Relaxed structures from a DFT study of these cases:
- tricarbonyl(trimethylenemethane)ruthenium adsorbed on a full inhibitor layer of butylphosphonic acid (bound by BuPO3H2 + OH* → PC4H10O3* + H2O; 5.6 per nm²) on Cu2O(100) with 5.6 bridging OH per nm² (a model of copper's native oxide)
- the reaction [C4H10O3P]* + Ru(tmm)(CO)3 → [C4H10O3P]Ru(tmm)(CO)2* + CO (Ru(tmm)(CO)3 = tricarbonyl(trimethylenemethane)ruthenium) at a full inhibitor layer of butylphosphonic acid (bound by BuPO3H2 + OH* → PC4H10O3* + H2O; 5.6 per nm²) on Cu2O(100) with 5.6 bridging OH per nm² (a model of copper's native oxide)
- tricarbonyl(trimethylenemethane)ruthenium adsorbed on a full inhibitor layer of butylphosphonic acid (bound by BuPO3H2 + OH* → PC4H10O3* + H2O; 5.6 per nm²), less one molecule per cell, on Cu2O(100) with 5.6 bridging OH per nm² (a model of copper's native oxide)
- the reaction Ru(tmm)(CO)3 → Ru(tmm)(CO)2* + CO (Ru(tmm)(CO)3 = tricarbonyl(trimethylenemethane)ruthenium) at a full inhibitor layer of butylphosphonic acid (bound by BuPO3H2 + OH* → PC4H10O3* + H2O; 5.6 per nm²), less one molecule per cell, on Cu2O(100) with 5.6 bridging OH per nm² (a model of copper's native oxide)
- the reaction [C4H10O3P]* + Ru(tmm)(CO)3 → [C4H10O3P]Ru(tmm)(CO)2* + CO (Ru(tmm)(CO)3 = tricarbonyl(trimethylenemethane)ruthenium) at a full inhibitor layer of butylphosphonic acid (bound by BuPO3H2 + OH* → PC4H10O3* + H2O; 5.6 per nm²), less one molecule per cell, on Cu2O(100) with 5.6 bridging OH per nm² (a model of copper's native oxide)
- the reaction O-H* + Ru(tmm)(CO)3 → O-Ru(CO)3(tmm·H)* (Ru(tmm)(CO)3 = tricarbonyl(trimethylenemethane)ruthenium) at a full inhibitor layer of butylphosphonic acid (bound by BuPO3H2 + OH* → PC4H10O3* + H2O; 5.6 per nm²), less one molecule per cell, on Cu2O(100) with 5.6 bridging OH per nm² (a model of copper's native oxide)

They can include metastable forms and reference structures, such as a clean host or a free molecule. Learned potentials proposed many of the starting structures, and made any amorphous part.

A slab (C32Cu64H88O56P8), relaxed in r2SCAN+rVV10 with the first 56 atoms held:
248
Lattice="11.9648 0 0 0 11.9648 0 0 0 30" pbc="T T F"
H 2.984 0.804 6.008
H 8.967 0.816 6.012
H 5.975 3.802 6.002
H 11.955 3.81 6.005
H 2.991 6.791 6.003
H 8.97 6.787 6
H 5.982 9.79 6.003
H 11.963 9.783 6.015
O 5.976 2.989 6.521
O 11.957 2.994 6.521
O 2.989 5.976 6.522
O 8.971 5.975 6.521
O 5.98 8.975 6.521
O 11.962 8.967 6.53
O 2.984 11.954 6.526
O 8.966 11.963 6.525
Cu 1.565 0.014 7.71
Cu 4.402 0.014 7.711
Cu 7.549 0.019 7.712
Cu 10.384 0.017 7.71
Cu 1.411 3.013 7.706
Cu 4.558 3.011 7.706
Cu 7.394 3.013 7.707
Cu 10.54 3.014 7.707
Cu 1.57 6.001 7.707
Cu 4.406 5.999 7.709
Cu 7.552 5.999 7.706
Cu 10.388 6.001 7.708
Cu 1.416 8.988 7.714
Cu 4.563 8.997 7.707
Cu 7.397 8.995 7.708
Cu 10.542 8.988 7.713
O 5.975 0.001 8.656
O 2.984 2.989 8.651
O 8.967 2.991 8.653
O 5.98 5.982 8.652
O 11.962 5.983 8.652
O 2.992 8.972 8.655
O 8.968 8.971 8.656
O 11.957 11.963 8.655
Cu 2.983 1.487 9.713
Cu 5.978 1.505 9.71
Cu 8.969 1.488 9.714
Cu 11.959 1.503 9.708
Cu 2.985 4.491 9.708
Cu 5.98 4.481 9.716
Cu 8.97 4.493 9.71
Cu 11.96 4.482 9.714
Cu 2.989 7.469 9.715
Cu 5.978 7.486 9.708
Cu 8.969 7.469 9.718
Cu 11.961 7.485 9.71
Cu 2.986 10.476 9.71
Cu 5.977 10.463 9.717
Cu 8.969 10.476 9.71
Cu 11.958 10.46 9.715
O 5.976 2.99 10.791
O 11.958 2.989 10.787
O 2.984 5.977 10.788
O 8.967 5.978 10.791
O 5.976 8.97 10.789
O 11.956 8.97 10.791
O 2.983 11.962 10.789
O 8.966 11.962 10.789
Cu 1.454 2.962 11.904
Cu 4.502 2.97 11.888
Cu 7.438 2.962 11.906
Cu 10.486 2.97 11.886
Cu 1.512 5.961 11.887
Cu 4.445 5.951 11.904
Cu 7.493 5.96 11.888
Cu 10.429 5.952 11.907
Cu 1.454 8.943 11.906
Cu 7.436 8.944 11.906
Cu 4.503 8.951 11.886
Cu 10.483 8.952 11.889
Cu 1.511 11.942 11.888
Cu 4.445 11.935 11.905
Cu 7.493 11.944 11.887
Cu 10.427 11.935 11.906
O 2.987 2.94 12.906
O 8.972 2.94 12.907
O 5.978 5.931 12.906
O 11.962 5.934 12.907
O 2.988 8.922 12.905
O 8.969 8.922 12.909
O 5.978 11.914 12.906
O 11.961 11.912 12.907
Cu 5.864 1.595 13.784
Cu 11.851 1.594 13.784
Cu 2.875 4.586 13.784
Cu 8.858 4.587 13.785
Cu 5.87 7.577 13.785
Cu 11.846 7.579 13.785
Cu 2.876 10.568 13.783
Cu 8.857 10.568 13.787
Cu 2.961 1.356 13.904
Cu 8.942 1.358 13.905
Cu 5.948 4.348 13.905
Cu 11.937 4.351 13.905
Cu 2.959 7.34 13.905
Cu 8.941 7.339 13.907
Cu 5.954 10.331 13.905
Cu 11.929 10.329 13.905
O 5.889 2.917 15.189
O 11.879 2.918 15.186
O 2.9 5.909 15.188
O 8.882 5.908 15.19
O 5.896 8.9 15.189
O 11.868 8.9 15.191
O 2.902 11.889 15.187
O 8.883 11.892 15.189
O 2.389 2.817 15.694
O 8.363 2.82 15.692
O 5.374 5.812 15.692
O 11.357 5.809 15.694
O 2.379 8.803 15.689
O 8.369 8.803 15.696
O 5.377 11.792 15.693
O 11.358 11.794 15.694
P 0.997 2.728 16.295
P 6.973 2.728 16.296
P 3.984 5.721 16.296
P 9.966 5.717 16.298
P 0.99 8.71 16.296
P 6.978 8.709 16.298
P 3.986 11.697 16.295
P 9.967 11.704 16.297
H 0.223 0.654 16.388
H 6.205 0.652 16.388
H 3.217 3.645 16.388
H 9.194 3.643 16.387
H 0.222 6.634 16.387
H 6.207 6.635 16.387
H 3.212 9.623 16.383
H 9.199 9.628 16.391
O 0.763 1.352 16.967
O 6.742 1.351 16.968
O 3.754 4.345 16.968
O 9.735 4.339 16.967
O 0.762 7.332 16.965
O 6.749 7.331 16.966
O 3.756 10.319 16.961
O 9.737 10.327 16.97
H 4.137 1.864 17.33
H 10.124 1.873 17.328
H 1.151 4.863 17.327
H 7.13 4.861 17.328
H 10.12 7.85 17.331
H 4.14 7.855 17.328
H 1.15 10.842 17.329
H 7.129 10.842 17.333
C 3.786 0.883 17.653
C 9.77 0.894 17.653
C 0.798 3.882 17.651
C 6.776 3.881 17.653
C 3.786 6.875 17.652
C 9.769 6.869 17.656
C 0.794 9.863 17.653
C 6.778 9.861 17.656
H 2.713 0.964 17.833
H 8.698 0.977 17.834
H 5.704 3.964 17.833
H 11.691 3.963 17.831
H 8.697 6.949 17.837
H 2.714 6.958 17.832
H 5.706 9.94 17.836
H 11.687 9.947 17.832
H 5.573 0.32 18.739
H 11.557 0.323 18.736
H 2.586 3.32 18.737
H 8.563 3.316 18.738
H 5.572 6.309 18.739
H 11.558 6.312 18.742
H 2.579 9.296 18.742
H 8.565 9.295 18.741
C 4.507 0.447 18.932
C 10.492 0.457 18.931
C 1.52 3.446 18.93
C 7.498 3.445 18.932
C 4.506 6.439 18.932
C 10.492 6.433 18.935
C 1.513 9.425 18.933
C 7.5 9.424 18.935
H 1.136 2.473 19.255
H 7.111 2.474 19.259
H 4.119 5.467 19.258
H 10.11 5.459 19.259
H 1.126 8.453 19.257
H 7.113 8.452 19.26
H 4.122 11.44 19.259
H 10.102 11.453 19.259
H 4.638 2.457 19.68
H 10.642 2.465 19.679
H 1.643 5.455 19.682
H 7.631 5.455 19.677
H 4.64 8.447 19.682
H 10.611 8.441 19.687
H 1.652 11.431 19.688
H 7.638 11.431 19.688
C 4.324 1.471 20.047
C 10.316 1.483 20.045
C 1.335 4.467 20.047
C 7.316 4.47 20.045
C 4.325 7.461 20.048
C 1.328 10.446 20.05
C 10.302 7.453 20.052
C 7.318 10.446 20.052
H 3.258 1.562 20.281
H 9.251 1.585 20.276
H 0.269 4.552 20.284
H 6.25 4.564 20.279
H 9.236 7.538 20.285
H 3.259 7.554 20.283
H 0.261 10.545 20.276
H 6.252 10.541 20.284
H 0.19 1.057 21.117
H 6.171 1.07 21.114
H 3.187 4.072 21.108
H 9.162 4.067 21.113
H 0.186 7.058 21.118
H 6.173 7.056 21.111
H 3.164 10.027 21.129
H 9.163 10.037 21.119
C 5.097 1.127 21.312
C 11.081 1.13 21.312
C 2.113 4.122 21.309
C 8.089 4.127 21.311
C 5.1 7.115 21.311
C 11.077 7.11 21.316
C 2.089 10.093 21.319
C 8.089 10.094 21.316
H 4.785 0.159 21.713
H 10.754 0.167 21.715
H 1.808 3.151 21.708
H 7.775 3.161 21.715
H 4.787 6.147 21.713
H 10.769 6.14 21.715
H 1.766 9.127 21.717
H 7.775 9.125 21.713
H 4.939 1.877 22.09
H 10.933 1.884 22.088
H 1.953 4.869 22.09
H 7.933 4.879 22.087
H 4.944 7.865 22.09
H 10.916 7.857 22.095
H 1.932 10.843 22.098
H 7.931 10.841 22.098

A slab (C32Cu64H88O56P8), relaxed in r2SCAN+rVV10 with the first 56 atoms held:
248
Lattice="11.9648 0 0 0 11.9648 0 0 0 30" pbc="T T F"
H 2.984 0.804 6.008
H 8.967 0.816 6.012
H 5.975 3.802 6.002
H 11.955 3.81 6.005
H 2.991 6.791 6.003
H 8.97 6.787 6
H 5.982 9.79 6.003
H 11.963 9.783 6.015
O 5.976 2.989 6.521
O 11.957 2.994 6.521
O 2.989 5.976 6.522
O 8.971 5.975 6.521
O 5.98 8.975 6.521
O 11.962 8.967 6.53
O 2.984 11.954 6.526
O 8.966 11.963 6.525
Cu 1.565 0.014 7.71
Cu 4.402 0.014 7.711
Cu 7.549 0.019 7.712
Cu 10.384 0.017 7.71
Cu 1.411 3.013 7.706
Cu 4.558 3.011 7.706
Cu 7.394 3.013 7.707
Cu 10.54 3.014 7.707
Cu 1.57 6.001 7.707
Cu 4.406 5.999 7.709
Cu 7.552 5.999 7.706
Cu 10.388 6.001 7.708
Cu 1.416 8.988 7.714
Cu 4.563 8.997 7.707
Cu 7.397 8.995 7.708
Cu 10.542 8.988 7.713
O 5.975 0.001 8.656
O 2.984 2.989 8.651
O 8.967 2.991 8.653
O 5.98 5.982 8.652
O 11.962 5.983 8.652
O 2.992 8.972 8.655
O 8.968 8.971 8.656
O 11.957 11.963 8.655
Cu 2.983 1.487 9.713
Cu 5.978 1.505 9.71
Cu 8.969 1.488 9.714
Cu 11.959 1.503 9.708
Cu 2.985 4.491 9.708
Cu 5.98 4.481 9.716
Cu 8.97 4.493 9.71
Cu 11.96 4.482 9.714
Cu 2.989 7.469 9.715
Cu 5.978 7.486 9.708
Cu 8.969 7.469 9.718
Cu 11.961 7.485 9.71
Cu 2.986 10.476 9.71
Cu 5.977 10.463 9.717
Cu 8.969 10.476 9.71
Cu 11.958 10.46 9.715
O 5.975 2.99 10.79
O 11.956 2.989 10.787
O 2.983 5.976 10.787
O 8.966 5.978 10.791
O 5.974 8.97 10.788
O 11.956 8.969 10.791
O 2.981 11.962 10.789
O 8.965 11.962 10.789
Cu 1.452 2.949 11.904
Cu 7.436 2.95 11.906
Cu 4.502 2.956 11.888
Cu 10.485 2.955 11.887
Cu 1.511 5.946 11.887
Cu 4.443 5.939 11.904
Cu 7.494 5.946 11.888
Cu 10.428 5.94 11.907
Cu 1.453 8.931 11.906
Cu 4.503 8.937 11.887
Cu 7.435 8.932 11.906
Cu 10.484 8.937 11.889
Cu 1.51 11.928 11.888
Cu 4.443 11.924 11.905
Cu 7.493 11.93 11.888
Cu 10.425 11.923 11.906
O 2.986 2.916 12.904
O 8.97 2.915 12.905
O 5.977 5.907 12.904
O 11.962 5.908 12.906
O 2.987 8.898 12.905
O 8.968 8.899 12.906
O 5.977 11.89 12.905
O 11.959 11.889 12.905
Cu 5.868 1.571 13.783
Cu 11.852 1.57 13.782
Cu 2.876 4.561 13.782
Cu 8.861 4.561 13.783
Cu 5.87 7.553 13.782
Cu 11.85 7.554 13.784
Cu 2.879 10.543 13.783
Cu 8.858 10.544 13.784
Cu 2.955 1.331 13.902
Cu 8.935 1.331 13.903
Cu 5.945 4.323 13.902
Cu 11.93 4.324 13.902
Cu 2.952 7.314 13.902
Cu 8.937 7.314 13.903
Cu 5.947 10.306 13.902
Cu 11.926 10.305 13.903
O 5.888 2.893 15.186
O 11.873 2.892 15.185
O 2.896 5.883 15.186
O 8.881 5.882 15.186
O 5.891 8.875 15.185
O 11.869 8.875 15.188
O 2.899 11.865 15.186
O 8.878 11.866 15.188
O 2.383 2.794 15.69
O 8.363 2.795 15.689
O 5.371 5.788 15.688
O 11.356 5.787 15.69
O 2.38 8.778 15.69
O 8.366 8.777 15.692
O 5.374 11.769 15.691
O 11.353 11.77 15.69
P 0.992 2.702 16.293
P 6.973 2.704 16.294
P 3.981 5.694 16.293
P 9.966 5.693 16.293
P 0.99 8.686 16.295
P 6.975 8.684 16.294
P 3.983 11.675 16.293
P 9.963 11.677 16.295
H 0.221 0.628 16.383
H 6.204 0.629 16.385
H 3.214 3.619 16.384
H 9.196 3.618 16.383
H 0.222 6.611 16.385
H 6.203 6.61 16.383
H 3.212 9.601 16.383
H 9.196 9.602 16.386
O 0.763 1.324 16.962
O 6.743 1.327 16.965
O 3.754 4.317 16.962
O 9.738 4.314 16.961
O 0.761 7.309 16.965
O 6.745 7.306 16.962
O 3.755 10.297 16.962
O 9.735 10.3 16.965
H 4.137 1.843 17.328
H 10.12 1.846 17.327
H 1.147 4.835 17.327
H 7.13 4.837 17.325
H 4.136 7.827 17.326
H 10.118 7.825 17.329
H 1.147 10.819 17.327
H 7.129 10.817 17.329
C 6.776 3.857 17.65
C 3.784 0.862 17.651
C 9.766 0.866 17.651
C 0.794 3.854 17.65
C 3.783 6.847 17.65
C 9.766 6.844 17.652
C 0.793 9.839 17.651
C 6.776 9.836 17.651
H 2.712 0.944 17.83
H 8.693 0.949 17.831
H 5.703 3.94 17.829
H 11.686 3.936 17.83
H 2.711 6.929 17.829
H 8.693 6.924 17.831
H 5.703 9.917 17.83
H 11.685 9.922 17.83
H 5.57 0.295 18.738
H 11.551 0.298 18.738
H 2.58 3.289 18.737
H 8.561 3.291 18.737
H 5.569 6.281 18.737
H 11.552 6.279 18.739
H 2.578 9.272 18.738
H 8.561 9.27 18.739
C 4.504 0.426 18.931
C 10.486 0.43 18.931
C 1.514 3.418 18.93
C 7.496 3.422 18.93
C 4.503 6.411 18.93
C 10.486 6.407 18.931
C 1.513 9.403 18.931
C 7.495 9.399 18.931
H 1.128 2.446 19.256
H 7.108 2.451 19.257
H 4.116 5.439 19.256
H 10.1 5.435 19.256
H 1.124 8.433 19.258
H 7.108 8.427 19.256
H 4.116 11.42 19.258
H 10.097 11.425 19.259
H 4.641 2.435 19.678
H 10.625 2.439 19.676
H 1.647 5.426 19.679
H 7.631 5.431 19.677
H 4.637 8.419 19.678
H 10.617 8.415 19.682
H 1.65 11.412 19.678
H 7.628 11.407 19.682
C 4.324 1.45 20.045
C 10.306 1.456 20.045
C 1.331 4.441 20.045
C 7.314 4.446 20.044
C 4.32 7.434 20.045
C 10.302 7.429 20.047
C 1.332 10.428 20.045
C 7.312 10.421 20.047
H 3.258 1.545 20.279
H 9.241 1.552 20.278
H 0.266 4.533 20.279
H 6.248 4.541 20.277
H 3.255 7.528 20.278
H 9.237 7.521 20.28
H 0.267 10.523 20.279
H 6.246 10.514 20.28
H 0.187 1.046 21.111
H 6.17 1.044 21.111
H 3.178 4.037 21.111
H 9.159 4.039 21.111
H 0.185 7.027 21.113
H 6.167 7.029 21.111
H 3.178 10.019 21.111
H 9.158 10.016 21.114
C 5.097 1.103 21.309
C 11.079 1.109 21.309
C 2.104 4.094 21.31
C 8.086 4.1 21.309
C 5.093 7.088 21.309
C 11.076 7.082 21.311
C 2.104 10.081 21.31
C 8.084 10.074 21.311
H 4.782 0.136 21.711
H 10.762 0.143 21.712
H 1.792 3.126 21.71
H 7.771 3.133 21.711
H 4.78 6.12 21.71
H 10.765 6.113 21.71
H 1.789 9.114 21.712
H 7.772 9.105 21.711
H 4.941 1.854 22.088
H 10.925 1.86 22.087
H 1.947 4.843 22.089
H 7.93 4.85 22.087
H 4.936 7.838 22.088
H 10.917 7.83 22.091
H 1.95 10.832 22.088
H 7.926 10.822 22.091

A slab (C35Cu64H85O57P7Ru), relaxed in r2SCAN+rVV10 with the first 56 atoms held:
249
Lattice="11.9648 0 0 0 11.9648 0 0 0 32.5" pbc="T T F"
H 2.984 0.804 6.008
H 8.967 0.816 6.012
H 5.975 3.802 6.002
H 11.955 3.81 6.005
H 2.991 6.791 6.003
H 8.97 6.787 6
H 5.982 9.79 6.003
H 11.963 9.783 6.015
O 5.976 2.989 6.521
O 11.957 2.994 6.521
O 2.989 5.976 6.522
O 8.971 5.975 6.521
O 5.98 8.975 6.521
O 11.962 8.967 6.53
O 2.984 11.954 6.526
O 8.966 11.963 6.525
Cu 1.565 0.014 7.71
Cu 4.402 0.014 7.711
Cu 7.549 0.019 7.712
Cu 10.384 0.017 7.71
Cu 1.411 3.013 7.706
Cu 4.558 3.011 7.706
Cu 7.394 3.013 7.707
Cu 10.54 3.014 7.707
Cu 1.57 6.001 7.707
Cu 4.406 5.999 7.708
Cu 7.552 5.999 7.706
Cu 10.388 6.001 7.708
Cu 1.416 8.988 7.714
Cu 4.563 8.997 7.707
Cu 7.397 8.995 7.708
Cu 10.542 8.988 7.713
O 5.975 0.001 8.656
O 2.984 2.989 8.651
O 8.967 2.991 8.653
O 5.98 5.982 8.652
O 11.962 5.983 8.652
O 2.992 8.972 8.655
O 8.968 8.971 8.656
O 11.957 11.963 8.655
Cu 2.983 1.487 9.713
Cu 5.978 1.505 9.71
Cu 8.969 1.488 9.714
Cu 11.959 1.503 9.708
Cu 2.985 4.491 9.708
Cu 5.98 4.481 9.716
Cu 8.97 4.493 9.71
Cu 11.96 4.482 9.714
Cu 2.989 7.469 9.715
Cu 5.978 7.486 9.708
Cu 8.969 7.469 9.718
Cu 11.961 7.485 9.71
Cu 2.986 10.476 9.71
Cu 5.977 10.463 9.717
Cu 8.969 10.476 9.71
Cu 11.958 10.46 9.715
O 0.009 2.99 10.774
O 6.021 2.989 10.786
O 3.003 5.978 10.782
O 8.935 5.975 10.78
O 0.036 8.973 10.807
O 5.936 8.972 10.801
O 2.983 11.963 10.793
O 8.929 11.959 10.793
Cu 10.481 2.926 11.841
Cu 1.526 3.008 11.812
Cu 1.506 6.056 11.836
Cu 7.494 2.926 11.883
Cu 4.555 2.999 11.879
Cu 4.464 5.956 11.884
Cu 7.488 5.968 11.902
Cu 10.41 6.03 11.864
Cu 7.432 8.916 11.875
Cu 10.496 8.938 11.876
Cu 4.462 8.962 11.91
Cu 1.491 11.899 11.867
Cu 4.437 11.923 11.91
Cu 7.482 11.897 11.933
Cu 10.403 11.878 11.897
Cu 1.489 8.984 11.96
O 11.948 6.178 12.832
O 9.003 2.838 12.91
O 3.028 3.034 12.873
O 5.971 5.965 12.918
O 8.961 8.847 12.885
O 11.943 11.805 12.891
O 3.004 8.951 13.031
O 5.946 11.875 12.957
Cu 2.841 1.419 13.734
Cu 0.088 4.543 13.704
Cu 8.97 4.539 13.686
Cu 2.755 4.671 13.715
Cu 0.013 1.453 13.792
Cu 5.991 1.57 13.761
Cu 5.776 7.585 13.785
Cu 8.951 10.47 13.796
Cu 9.07 1.245 13.9
Cu 6.163 4.395 13.881
Cu 8.963 7.287 13.926
Cu 0.072 7.702 13.893
Cu 5.838 10.318 13.919
Cu 2.984 7.359 13.988
Cu 2.915 10.538 13.999
Cu 0.105 10.369 14.063
O 0.219 3.016 14.748
O 2.774 0.116 15.095
O 6.172 2.928 15.075
O 9.051 5.797 15.146
O 2.853 5.898 15.193
O 5.732 8.91 15.161
O 9.031 11.779 15.184
O 0.204 8.956 15.327
H 11.597 3.117 15.512
O 11.548 5.935 15.644
O 8.212 8.727 15.69
O 8.587 2.583 15.796
O 5.293 5.539 15.799
O 11.508 11.774 15.802
P 7.148 2.594 16.24
P 10.182 5.629 16.21
O 2.617 9.16 16.153
H 9.456 3.503 16.323
P 3.865 5.432 16.285
P 6.818 8.683 16.271
P 10.112 11.579 16.306
H 6.042 6.575 16.414
H 0.478 6.702 16.408
H 9.201 9.559 16.362
H 1.584 2.271 16.476
H 3.951 3.141 16.474
P 1.192 8.797 16.521
P 3.115 0.555 16.554
O 4.298 1.49 16.629
O 3.447 3.975 16.676
O 10.179 4.155 16.723
H 5.702 1.146 16.769
O 6.735 1.183 16.77
O 9.857 10.144 16.885
H 3.115 10.349 16.872
O 1.049 7.329 17.002
O 6.531 7.319 16.954
H 0.823 0.846 17.114
C 1.721 1.458 17.2
H 7.174 4.75 17.221
H 6.945 10.853 17.207
H 10.041 7.701 17.306
O 3.416 11.216 17.356
H 10.087 1.683 17.483
H 3.722 7.426 17.501
C 6.921 3.752 17.586
C 9.798 6.678 17.609
C 6.583 9.886 17.569
C 9.779 0.667 17.731
H 5.506 9.988 17.733
H 5.854 3.764 17.829
C 3.61 6.374 17.781
H 8.713 6.649 17.754
H 0.85 10.786 17.779
H 8.696 0.68 17.873
C 0.712 9.723 17.974
H 1.135 3.966 18.082
H 2.564 6.246 18.057
H 11.612 9.56 18.135
C 1.923 2.044 18.598
H 8.806 3.384 18.58
H 2.95 2.404 18.716
H 11.896 2.863 18.703
H 5.561 6.041 18.671
H 11.616 6.305 18.72
H 8.373 9.379 18.667
C 0.963 3.202 18.85
C 7.742 3.395 18.827
H 11.559 0.26 18.894
C 10.536 6.314 18.898
C 7.3 9.476 18.859
C 10.473 0.215 19.019
C 4.511 6.026 18.964
H 2.598 9.374 18.98
H 7.489 2.382 19.157
H 10.261 5.3 19.208
H 6.947 8.489 19.176
C 1.528 9.273 19.187
H 10.23 11.133 19.23
H 4.285 5.012 19.316
H 1.78 1.266 19.358
H 1.347 8.209 19.371
H 7.724 5.396 19.605
H 7.36 11.477 19.641
H 4.488 8.035 19.705
H 10.443 8.319 19.653
H 10.243 2.133 19.961
C 7.494 4.383 19.959
C 10.215 7.308 20.01
C 7.086 10.474 19.989
C 4.298 7.028 20.095
C 10.082 1.08 20.214
C 1.122 3.808 20.236
H 6.426 4.39 20.197
H 9.136 7.298 20.205
H 6.02 10.518 20.237
H 1.344 11.134 20.231
H 4.57 0.417 20.358
H 9.007 0.976 20.401
H 2.143 4.174 20.388
H 0.441 4.646 20.389
H 3.243 7.015 20.392
C 1.193 10.069 20.439
H 5.829 1.747 20.501
H 0.128 9.955 20.672
C 4.947 1.269 20.911
H 0.923 3.069 21.017
H 9.372 4.114 21.017
H 6.238 6.831 21.048
H 8.96 10.05 20.99
H 0.091 7.065 21.129
C 8.298 4.079 21.214
C 7.894 10.108 21.226
H 11.932 0.852 21.318
C 5.178 6.782 21.312
C 10.976 7.039 21.3
H 3.103 9.772 21.411
C 10.856 0.744 21.48
H 8.074 3.08 21.593
H 7.588 9.135 21.619
C 2.039 9.65 21.632
C 4.025 2.056 21.668
H 4.988 5.795 21.74
H 10.73 6.056 21.708
H 2.57 0.454 21.782
H 10.672 11.68 21.8
H 1.879 8.598 21.881
H 8.081 4.797 22.008
H 7.772 10.842 22.024
H 5.502 3.581 22.115
H 4.993 7.525 22.089
H 10.742 7.784 22.063
C 2.975 1.316 22.296
H 10.572 1.402 22.303
C 4.615 3.076 22.478
H 1.811 10.239 22.523
H 2.303 1.832 22.97
Ru 5.026 0.976 23.145
H 3.985 3.64 23.154
O 5.072 9.887 23.233
C 5.04 11.031 23.195
C 6.909 1.159 23.406
O 8.036 1.278 23.567
C 4.54 1.223 24.977
O 4.226 1.398 26.062
